Relaxed crystal structures

Nd5Bi3 (P63/mcm), relaxed in r2SCAN+rVV10:
{"group": "P6_3/mcm", "cell": {"a": 9.452, "c": 6.537}, "sites": [["Nd", "4d", "1/3", "2/3", 0], ["Nd", "6g", 0.249, 0, 0.25], ["Bi", "6g", 0.6142, 0, 0.25]]}

Nd2BiO2 (I4/mmm), relaxed in r2SCAN+rVV10:
{"group": "I4/mmm", "cell": {"a": 3.993, "c": 13.878}, "sites": [["Nd", "4e", 0, 0, 0.3354], ["Bi", "2a", 0, 0, 0], ["O", "4d", 0, 0.5, 0.25]]}

Nd3ScBi5 (P63/mcm), relaxed in r2SCAN+rVV10:
{"group": "P6_3/mcm", "cell": {"a": 9.662, "c": 6.505}, "sites": [["Nd", "6g", 0.6189, 0, 0.25], ["Sc", "2b", 0, 0, 0], ["Bi", "6g", 0.2625, 0, 0.25], ["Bi", "4d", "1/3", "2/3", 0]]}

NdBiTe (P4/nmm), relaxed in r2SCAN+rVV10:
{"group": "P4/nmm", "origin": 2, "cell": {"a": 4.423, "c": 9.578}, "sites": [["Bi", "2a", 0.75, 0.25, 0], ["Nd", "2c", 0.25, 0.25, 0.2834], ["Te", "2c", 0.25, 0.25, 0.6255]]}

Nd2BiO2 (I4/mmm), relaxed in PBEsol:
{"group": "I4/mmm", "cell": {"a": 3.973, "c": 13.826}, "sites": [["Nd", "4e", 0, 0, 0.3354], ["Bi", "2a", 0, 0, 0], ["O", "4d", 0, 0.5, 0.25]]}

Nd3Bi2O2 (I4/mmm), relaxed in r2SCAN+rVV10:
{"group": "I4/mmm", "cell": {"a": 3.977, "c": 21.908}, "sites": [["Nd", "2a", 0, 0, 0], ["Nd", "4e", 0, 0, 0.1956], ["Bi", "4e", 0, 0, 0.4086], ["O", "4d", 0, 0.5, 0.25]]}

NdBi2 (Cmcm), relaxed in r2SCAN+rVV10:
{"group": "Cmcm", "cell": {"a": 4.584, "b": 17.335, "c": 4.617}, "sites": [["Nd", "4c", 0, 0.1025, 0.25], ["Bi", "4c", 0, 0.75, 0.25], ["Bi", "4c", 0, 0.4302, 0.25]]}

Nd2BiN2 (I4/mmm), relaxed in r2SCAN+rVV10:
{"group": "I4/mmm", "cell": {"a": 4.175, "c": 13.372}, "sites": [["Nd", "4e", 0, 0, 0.3303], ["Bi", "2a", 0, 0, 0], ["N", "4d", 0, 0.5, 0.25]]}

NdBiBr (P4/nmm), relaxed in r2SCAN+rVV10:
{"group": "P4/nmm", "origin": 2, "cell": {"a": 4.582, "c": 8.761}, "sites": [["Bi", "2a", 0.75, 0.25, 0], ["Nd", "2c", 0.25, 0.25, 0.2662], ["Br", "2c", 0.25, 0.25, 0.6192]]}

Nd2Bi (I4/mmm), relaxed in r2SCAN+rVV10:
{"group": "I4/mmm", "cell": {"a": 4.592, "c": 18.04}, "sites": [["Nd", "4c", 0, 0.5, 0], ["Nd", "4e", 0, 0, 0.3203], ["Bi", "4e", 0, 0, 0.1384]]}

Nd10Bi5O11 (I4/m), relaxed in r2SCAN+rVV10:
{"group": "I4/m", "cell": {"a": 9.018, "c": 14.043}, "sites": [["Nd", "4e", 0, 0, 0.1587], ["Nd", "16i", 0.4024, 0.797, 0.1692], ["Bi", "8h", 0.3392, 0.0835, 0], ["Bi", "2b", 0, 0, 0.5], ["O", "16i", 0.2007, 0.8996, 0.2464], ["O", "4d", 0, 0.5, 0.25], ["O", "2a", 0, 0, 0]]}

Nd2BiO2 (Cmce), relaxed in r2SCAN+rVV10:
{"group": "Cmce", "cell": {"a": 13.912, "b": 5.672, "c": 11.293}, "sites": [["Nd", "16g", 0.335, 0.2436, 0.125], ["Bi", "8f", 0, 0.2024, 0.1168], ["O", "8d", 0.2492, 0, 0], ["O", "8e", 0.25, -0.0108, 0.25]]}

Nd2BiO2 (P-3m1), relaxed in r2SCAN+rVV10:
{"group": "P-3m1", "cell": {"a": 3.95, "c": 8.021}, "sites": [["Nd", "2d", "1/3", "2/3", 0.3124], ["O", "2d", "1/3", "2/3", 0.6119], ["Bi", "1a", 0, 0, 0]]}
